Relaxed structures from a DFT study of Cu at the Σ9 (221)[1-10] symmetric tilt grain boundary in bcc Mo

They can include metastable forms and reference structures, such as a clean host or a free molecule. Learned potentials proposed many of the starting structures, and made any amorphous part.

A periodic cell (CuMo143), relaxed in r2SCAN with the first 21 atoms held:
144
Lattice="6.6838 6.6838 0 -6.6838 6.6838 0 0 0 25.7116" pbc="T T T"
Mo -2.228 5.874 0.525
Mo 2.228 5.874 0.525
Mo 0 12.558 0.525
Mo 0 4.36 0.55
Mo -2.228 11.044 0.55
Mo 2.228 11.044 0.55
Mo -2.228 2.847 0.97
Mo 2.228 2.847 0.97
Mo 0 9.531 0.97
Mo 0 1.44 1.784
Mo -2.228 8.124 1.784
Mo 2.228 8.124 1.784
Mo -2.228 5.255 23.908
Mo 2.228 5.255 23.908
Mo 0 11.939 23.908
Mo -4.456 6.87 24.622
Mo 0 6.87 24.622
Mo 4.456 6.87 24.622
Mo 0 1.664 24.924
Mo -2.228 8.348 24.924
Mo 2.228 8.348 24.924
Mo -4.456 6.612 2.278
Mo 0 6.612 2.277
Mo 4.456 6.612 2.277
Mo -2.227 5.047 2.838
Mo 2.228 5.048 2.839
Mo -0.002 11.732 2.838
Mo 2.228 10.284 3.249
Mo 0.001 3.6 3.251
Mo -2.229 10.283 3.25
Mo -4.456 8.802 3.805
Mo -0.001 8.802 3.806
Mo 4.457 8.802 3.805
Mo 0 0.649 4.366
Mo -2.229 7.332 4.367
Mo 2.227 7.332 4.366
Mo -4.456 5.83 4.874
Mo -0.001 5.83 4.877
Mo 4.456 5.83 4.878
Mo -2.228 4.339 5.391
Mo 2.227 4.34 5.392
Mo -0.001 11.023 5.391
Mo 0.002 2.854 5.92
Mo -2.23 9.538 5.92
Mo 2.228 9.537 5.917
Mo -4.457 8.056 6.441
Mo -0.002 8.055 6.439
Mo 4.456 8.055 6.44
Mo -2.229 6.564 6.977
Mo 2.228 6.563 6.977
Mo 0.001 13.248 6.977
Mo -4.455 5.081 7.504
Mo 0.002 5.08 7.502
Mo 4.455 5.08 7.502
Mo -2.222 3.587 8.009
Mo 2.227 3.592 8.021
Mo -0.006 10.271 8.008
Mo 0.003 2.111 8.538
Mo -2.232 8.796 8.538
Mo 2.228 8.794 8.522
Mo -4.456 7.306 9.073
Mo -0.006 7.296 9.076
Mo 4.462 7.296 9.077
Mo -2.225 5.816 9.595
Mo 2.228 5.826 9.598
Mo -0.003 12.5 9.595
Mo 2.228 11.025 10.11
Mo -0.008 4.349 10.17
Mo -2.22 11.033 10.171
Mo -2.232 2.85 10.626
Mo 2.227 2.869 10.646
Mo 0.002 9.534 10.625
Mo 2.228 8.105 11.041
Mo -0.001 1.442 11.063
Mo -2.225 8.125 11.063
Mo -4.456 6.522 11.707
Mo -0.016 6.496 11.757
Mo 4.472 6.496 11.76
Mo -2.282 4.986 12.079
Mo 2.228 5.043 12.08
Mo 0.054 11.669 12.078
Mo 0.02 0.772 13.38
Mo -2.203 2.298 13.388
Mo 2.228 2.311 13.414
Mo -2.248 7.454 13.38
Mo 2.228 7.549 13.381
Mo -0.027 8.982 13.386
Mo 0.006 3.827 13.85
Mo -2.236 10.511 13.852
Cu 2.227 10.553 13.912
Mo 2.228 5.249 14.633
Mo -2.202 5.233 14.676
Mo -0.026 11.918 14.673
Mo -4.456 6.706 15.125
Mo 0.006 6.765 15.133
Mo 4.45 6.766 15.132
Mo 0.01 1.628 15.687
Mo -2.238 8.312 15.686
Mo 2.227 8.319 15.712
Mo -2.237 3.076 16.11
Mo 2.228 3.07 16.111
Mo 0.009 9.76 16.109
Mo -4.456 4.561 16.681
Mo 0.009 4.558 16.659
Mo 4.447 4.559 16.658
Mo -2.222 6.028 17.228
Mo 2.227 6.03 17.213
Mo -0.009 12.712 17.227
Mo -4.457 7.531 17.729
Mo -0.006 7.529 17.733
Mo 4.46 7.529 17.733
Mo -0.003 2.338 18.245
Mo -2.227 9.022 18.245
Mo 2.227 9.019 18.261
Mo -2.222 3.821 18.778
Mo 2.228 3.819 18.779
Mo -0.007 10.504 18.778
Mo -4.457 5.306 19.299
Mo 0.005 5.306 19.298
Mo 4.449 5.305 19.297
Mo 0 0.112 19.833
Mo -2.229 6.796 19.834
Mo 2.227 6.799 19.833
Mo -4.456 8.28 20.354
Mo -0.001 8.281 20.358
Mo 4.457 8.281 20.358
Mo -0.001 3.09 20.872
Mo -2.228 9.774 20.872
Mo 2.227 9.777 20.871
Mo -2.229 4.568 21.388
Mo 2.227 4.565 21.39
Mo -0.001 11.253 21.388
Mo -4.457 6.068 21.939
Mo -0.001 6.067 21.937
Mo 4.455 6.066 21.937
Mo -0.001 0.86 22.448
Mo -2.229 7.544 22.447
Mo 2.227 7.544 22.447
Mo -2.23 2.341 23.012
Mo 2.227 2.342 23.012
Mo 0 9.025 23.013
Mo -0.002 3.826 23.495
Mo -2.229 10.511 23.495
Mo 2.228 10.511 23.493

A slab (CuMo143), relaxed in r2SCAN with the first 21 atoms held:
144
Lattice="6.6838 6.6838 0 -6.6838 6.6838 0 0 0 37.46" pbc="T T F"
Mo -2.228 5.254 17.166
Mo 2.228 5.254 17.166
Mo 0 11.938 17.166
Mo -4.456 6.879 17.912
Mo 0 6.879 17.912
Mo 4.456 6.879 17.912
Mo 0 1.674 18.195
Mo -2.228 8.359 18.195
Mo 2.228 8.358 18.195
Mo 0 4.345 19.529
Mo -2.228 5.859 19.489
Mo 2.228 5.86 19.489
Mo -2.228 11.029 19.529
Mo 2.228 11.029 19.529
Mo 0 12.543 19.489
Mo -2.228 2.831 19.951
Mo 2.228 2.831 19.951
Mo 0 9.515 19.951
Mo 0 1.417 20.765
Mo -2.228 8.102 20.765
Mo 2.228 8.101 20.765
Mo 0.006 0.92 6.508
Mo -2.234 7.604 6.509
Cu 2.228 7.708 6.518
Mo 2.228 2.338 6.964
Mo -2.135 2.383 6.954
Mo -0.093 9.067 6.954
Mo -0.01 3.88 7.423
Mo 2.228 10.493 7.428
Mo -2.218 10.564 7.423
Mo -2.232 5.333 7.863
Mo 2.228 5.299 7.869
Mo 0.004 12.017 7.863
Mo -4.456 6.773 8.318
Mo 0.049 6.808 8.286
Mo 4.407 6.808 8.286
Mo 0.006 1.584 8.88
Mo -2.234 8.268 8.88
Mo 2.228 8.294 8.91
Mo -2.215 3.065 9.4
Mo 2.228 3.072 9.41
Mo -0.013 9.749 9.4
Mo -4.456 4.566 9.909
Mo -0.011 4.56 9.917
Mo 4.467 4.561 9.917
Mo -2.217 6.05 10.447
Mo 2.228 6.049 10.441
Mo -0.011 12.734 10.447
Mo -4.456 7.533 10.983
Mo -0.004 7.535 10.976
Mo 4.46 7.535 10.976
Mo 0.003 2.348 11.54
Mo -2.231 9.032 11.54
Mo 2.228 9.03 11.519
Mo 2.228 3.838 12.044
Mo -2.23 3.832 12.054
Mo 0.002 10.516 12.054
Mo -4.456 5.318 12.553
Mo 0 5.328 12.564
Mo 4.456 5.328 12.564
Mo -0.002 0.125 13.1
Mo -2.226 6.809 13.1
Mo 2.228 6.806 13.094
Mo -4.456 8.283 13.63
Mo 0.005 8.288 13.62
Mo 4.451 8.288 13.62
Mo 0.001 3.095 14.13
Mo -2.229 9.779 14.13
Mo 2.228 9.779 14.142
Mo -2.229 4.569 14.644
Mo 2.228 4.569 14.646
Mo 0.001 11.253 14.644
Mo -4.456 6.064 15.195
Mo 0.002 6.061 15.198
Mo 4.454 6.061 15.198
Mo -0.003 0.858 15.711
Mo -2.225 7.542 15.711
Mo 2.228 7.544 15.711
Mo -2.226 2.338 16.272
Mo 2.228 2.339 16.269
Mo -0.002 9.022 16.272
Mo 0 3.828 16.748
Mo -2.228 10.512 16.748
Mo 2.228 10.513 16.745
Mo -4.456 6.59 21.269
Mo 0 6.59 21.269
Mo 4.456 6.59 21.269
Mo -2.228 5.026 21.813
Mo 2.228 5.025 21.813
Mo 0 11.71 21.813
Mo 0 3.574 22.231
Mo -2.228 10.258 22.231
Mo 2.228 10.258 22.23
Mo -4.456 8.778 22.796
Mo 0 8.778 22.795
Mo 4.456 8.778 22.795
Mo 0 0.629 23.349
Mo -2.228 7.313 23.349
Mo 2.228 7.313 23.35
Mo -4.456 5.811 23.847
Mo 0 5.81 23.847
Mo 4.456 5.811 23.847
Mo -2.228 4.325 24.363
Mo 2.228 4.325 24.363
Mo 0 11.009 24.363
Mo 0 2.848 24.899
Mo -2.228 9.532 24.899
Mo 2.228 9.532 24.899
Mo -4.456 8.042 25.413
Mo 0 8.042 25.414
Mo 4.456 8.042 25.414
Mo -2.228 6.549 25.931
Mo 2.228 6.549 25.931
Mo 0 13.233 25.931
Mo -4.456 5.06 26.486
Mo 0 5.06 26.486
Mo 4.456 5.061 26.486
Mo -2.228 3.57 27.018
Mo 2.228 3.57 27.018
Mo 0 10.254 27.018
Mo 0 2.081 27.55
Mo -2.228 8.765 27.55
Mo 2.228 8.765 27.55
Mo -4.456 7.27 28.061
Mo 0 7.27 28.061
Mo 4.456 7.27 28.061
Mo -2.228 5.794 28.596
Mo 2.228 5.794 28.596
Mo 0 12.478 28.596
Mo 0 4.313 29.167
Mo -2.228 10.997 29.167
Mo 2.228 10.997 29.167
Mo -2.228 2.855 29.606
Mo 2.228 2.855 29.606
Mo 0 9.539 29.606
Mo 0 1.388 30.042
Mo -2.228 8.072 30.042
Mo 2.228 8.072 30.042
Mo -4.456 6.561 30.512
Mo 0 6.561 30.512
Mo 4.456 6.561 30.512
Mo -2.228 5.134 30.969
Mo 2.228 5.134 30.969
Mo 0 11.818 30.969

A slab (CuMo143), relaxed in r2SCAN with the first 21 atoms held:
144
Lattice="6.6838 6.6838 0 -6.6838 6.6838 0 0 0 37.46" pbc="T T F"
Mo -2.228 5.254 17.166
Mo 2.228 5.254 17.166
Mo 0 11.938 17.166
Mo -4.456 6.879 17.912
Mo 0 6.879 17.912
Mo 4.456 6.879 17.912
Mo 0 1.674 18.195
Mo -2.228 8.359 18.195
Mo 2.228 8.358 18.195
Mo 0 4.345 19.529
Mo -2.228 5.859 19.489
Mo 2.228 5.86 19.489
Mo -2.228 11.029 19.529
Mo 2.228 11.029 19.529
Mo 0 12.543 19.489
Mo -2.228 2.831 19.951
Mo 2.228 2.831 19.951
Mo 0 9.515 19.951
Mo 0 1.417 20.765
Mo -2.228 8.102 20.765
Mo 2.228 8.101 20.765
Mo 0 0.93 6.494
Mo -2.228 7.614 6.494
Mo 2.228 7.614 6.493
Mo -2.228 2.351 6.951
Mo 2.228 2.351 6.951
Mo 0 9.034 6.951
Mo 0 3.865 7.423
Mo -2.228 10.549 7.423
Mo 2.228 10.549 7.424
Mo -2.228 5.331 7.858
Mo 2.228 5.331 7.858
Mo 0 12.015 7.858
Mo -4.456 6.793 8.299
Mo 0 6.792 8.299
Mo 4.456 6.793 8.299
Mo 0 1.589 8.868
Mo -2.228 8.273 8.868
Mo 2.228 8.273 8.868
Mo -2.228 3.066 9.406
Mo 2.228 3.067 9.406
Mo 0 9.75 9.406
Mo -4.456 4.557 9.91
Mo 0 4.557 9.91
Mo 4.456 4.557 9.91
Mo -2.228 6.05 10.45
Mo 2.228 6.05 10.45
Mo 0 12.734 10.45
Mo -4.456 7.54 10.977
Mo 0 7.54 10.977
Mo 4.456 7.54 10.977
Mo 0 2.345 11.538
Mo -2.228 9.029 11.538
Mo 2.228 9.029 11.538
Mo -2.228 3.834 12.05
Mo 2.228 3.834 12.051
Mo 0 10.517 12.05
Mo -4.456 5.326 12.559
Mo 0 5.326 12.559
Mo 4.456 5.326 12.559
Mo 0 0.123 13.098
Mo -2.228 6.807 13.098
Mo 2.228 6.807 13.098
Mo -4.456 8.285 13.627
Mo 0 8.284 13.627
Mo 4.456 8.284 13.627
Mo 0 3.094 14.129
Mo -2.228 9.778 14.129
Mo 2.228 9.778 14.129
Mo -2.228 4.568 14.644
Mo 2.228 4.569 14.645
Mo 0 11.252 14.644
Mo -4.456 6.059 15.196
Mo 0 6.059 15.197
Mo 4.456 6.059 15.197
Mo 0 0.858 15.712
Mo -2.228 7.542 15.712
Mo 2.228 7.542 15.712
Mo -2.227 2.339 16.264
Mo 2.228 2.339 16.264
Mo 0 9.023 16.264
Mo 0 3.827 16.748
Mo -2.228 10.512 16.748
Mo 2.228 10.512 16.747
Mo -4.456 6.595 21.267
Mo 0 6.593 21.266
Mo 4.456 6.593 21.266
Mo -2.229 5.028 21.814
Mo 2.228 5.026 21.813
Mo 0.001 11.711 21.814
Mo 0.002 3.576 22.231
Mo -2.23 10.26 22.231
Mo 2.228 10.262 22.222
Mo -4.456 8.778 22.795
Mo 0.001 8.781 22.796
Mo 4.455 8.781 22.796
Mo -0.001 0.629 23.346
Mo -2.227 7.313 23.346
Mo 2.228 7.315 23.35
Mo 0 5.81 23.844
Mo 4.456 5.81 23.844
Mo -4.456 5.81 23.854
Mo -2.229 4.324 24.363
Mo 2.228 4.33 24.369
Mo 0.002 11.008 24.363
Mo 0.006 2.845 24.899
Mo -2.233 9.529 24.899
Mo 2.228 9.53 24.904
Mo -4.456 8.035 25.408
Mo -0.007 8.04 25.412
Mo 4.463 8.04 25.412
Mo -2.218 6.55 25.942
Mo 2.228 6.552 25.926
Mo -0.01 13.234 25.942
Mo -4.456 5.064 26.485
Mo -0.002 5.061 26.487
Mo 4.459 5.061 26.487
Mo -2.223 3.563 27.026
Mo 2.228 3.567 27.017
Mo -0.004 10.247 27.026
Mo 0.012 2.078 27.548
Mo -2.24 8.762 27.548
Mo 2.228 8.778 27.485
Mo -4.455 7.26 28.05
Mo 0.027 7.281 28.083
Mo 4.43 7.281 28.083
Mo -2.24 5.79 28.594
Mo 2.228 5.799 28.579
Mo 0.013 12.474 28.594
Mo 2.228 10.931 29.14
Mo -0.006 4.32 29.162
Mo -2.221 11.004 29.162
Mo -2.171 2.869 29.606
Mo 2.228 2.874 29.62
Mo -0.056 9.553 29.606
Mo 0.016 1.389 30.041
Mo -2.243 8.073 30.041
Cu 2.228 8.084 29.989
Mo -0.044 6.531 30.496
Mo 4.5 6.531 30.496
Mo -4.455 6.557 30.503
Mo 2.228 5.187 30.933
Mo -2.246 5.123 30.969
Mo 0.019 11.806 30.969

A slab (CuMo143), relaxed in r2SCAN with the first 21 atoms held:
144
Lattice="6.6838 6.6838 0 -6.6838 6.6838 0 0 0 37.46" pbc="T T F"
Mo -2.228 5.254 17.166
Mo 2.228 5.254 17.166
Mo 0 11.938 17.166
Mo -4.456 6.879 17.912
Mo 0 6.879 17.912
Mo 4.456 6.879 17.912
Mo 0 1.674 18.195
Mo -2.228 8.359 18.195
Mo 2.228 8.358 18.195
Mo 0 4.345 19.529
Mo -2.228 5.859 19.489
Mo 2.228 5.86 19.489
Mo -2.228 11.029 19.529
Mo 2.228 11.029 19.529
Mo 0 12.543 19.489
Mo -2.228 2.831 19.951
Mo 2.228 2.831 19.951
Mo 0 9.515 19.951
Mo 0 1.417 20.765
Mo -2.228 8.102 20.765
Mo 2.228 8.101 20.765
Mo 0 0.929 6.495
Mo -2.228 7.613 6.495
Mo 2.228 7.613 6.494
Mo -2.228 2.35 6.952
Mo 2.228 2.35 6.952
Mo 0 9.034 6.952
Mo 0 3.865 7.425
Mo -2.228 10.549 7.425
Mo 2.228 10.549 7.425
Mo -2.228 5.331 7.859
Mo 2.228 5.331 7.859
Mo 0 12.015 7.859
Mo -4.456 6.792 8.299
Mo 0 6.792 8.3
Mo 4.456 6.792 8.3
Mo 0 1.588 8.869
Mo -2.228 8.272 8.869
Mo 2.228 8.272 8.869
Mo -2.228 3.066 9.407
Mo 2.228 3.066 9.407
Mo 0 9.75 9.407
Mo -4.456 4.557 9.911
Mo 0 4.557 9.911
Mo 4.456 4.557 9.911
Mo -2.228 6.05 10.451
Mo 2.228 6.05 10.451
Mo 0 12.734 10.451
Mo -4.456 7.539 10.978
Mo 0 7.539 10.978
Mo 4.456 7.539 10.978
Mo 0 2.344 11.539
Mo -2.228 9.028 11.539
Mo 2.228 9.028 11.539
Mo -2.228 3.833 12.051
Mo 2.228 3.833 12.051
Mo 0 10.517 12.051
Mo -4.456 5.326 12.56
Mo 0 5.326 12.56
Mo 4.456 5.326 12.56
Mo 0 0.123 13.099
Mo -2.228 6.807 13.099
Mo 2.228 6.807 13.099
Mo -4.456 8.284 13.627
Mo 0 8.284 13.627
Mo 4.456 8.284 13.627
Mo 0 3.094 14.13
Mo -2.228 9.778 14.13
Mo 2.228 9.778 14.13
Mo -2.228 4.568 14.646
Mo 2.228 4.568 14.645
Mo 0 11.252 14.646
Mo -4.456 6.059 15.197
Mo 0 6.059 15.197
Mo 4.456 6.059 15.197
Mo 0 0.858 15.712
Mo -2.228 7.542 15.712
Mo 2.228 7.541 15.712
Mo -2.228 2.338 16.265
Mo 2.228 2.338 16.266
Mo 0 9.022 16.265
Mo 0 3.828 16.75
Mo -2.228 10.512 16.75
Mo 2.228 10.511 16.75
Mo -4.456 6.589 21.267
Mo 0 6.591 21.271
Mo 4.456 6.591 21.271
Mo -2.231 5.025 21.813
Mo 2.228 5.027 21.809
Mo 0.003 11.709 21.813
Mo -0.002 3.574 22.231
Mo -2.226 10.258 22.231
Mo 2.228 10.257 22.232
Mo -4.456 8.783 22.784
Mo 0 8.778 22.796
Mo 4.456 8.778 22.796
Mo 0.002 0.629 23.354
Mo -2.229 7.313 23.354
Mo 2.228 7.313 23.351
Mo 0.002 5.808 23.843
Mo 4.454 5.808 23.843
Mo -4.456 5.812 23.852
Mo -2.23 4.322 24.362
Mo 2.228 4.321 24.366
Mo 0.002 11.006 24.362
Mo -0.001 2.845 24.9
Mo -2.227 9.529 24.9
Mo 2.228 9.534 24.907
Mo -4.456 8.038 25.416
Mo 0.005 8.04 25.417
Mo 4.451 8.04 25.417
Mo -2.214 6.543 25.921
Mo 2.228 6.543 25.93
Mo -0.014 13.227 25.921
Mo -4.456 5.063 26.489
Mo -0.01 5.057 26.493
Mo 4.466 5.057 26.493
Mo -2.237 3.564 27.03
Mo 2.228 3.576 27.018
Mo 0.01 10.247 27.03
Mo 2.228 8.755 27.55
Mo -0.007 2.072 27.551
Mo -2.221 8.756 27.551
Mo -4.456 7.304 27.962
Mo 0.012 7.258 28.066
Mo 4.444 7.258 28.066
Mo -2.271 5.814 28.601
Mo 2.228 5.771 28.59
Mo 0.043 12.498 28.601
Mo -0.017 4.302 29.169
Mo -2.211 10.985 29.169
Mo 2.228 10.98 29.249
Mo 2.228 2.799 29.579
Mo -2.224 2.852 29.624
Mo -0.004 9.536 29.624
Mo -0.031 1.362 30.023
Mo -2.197 8.046 30.023
Mo 2.228 8.084 30.052
Mo 0.013 6.526 30.511
Mo 4.443 6.526 30.511
Cu -4.456 6.682 30.459
Mo -2.246 5.123 30.928
Mo 2.228 5.107 30.948
Mo 0.018 11.807 30.928
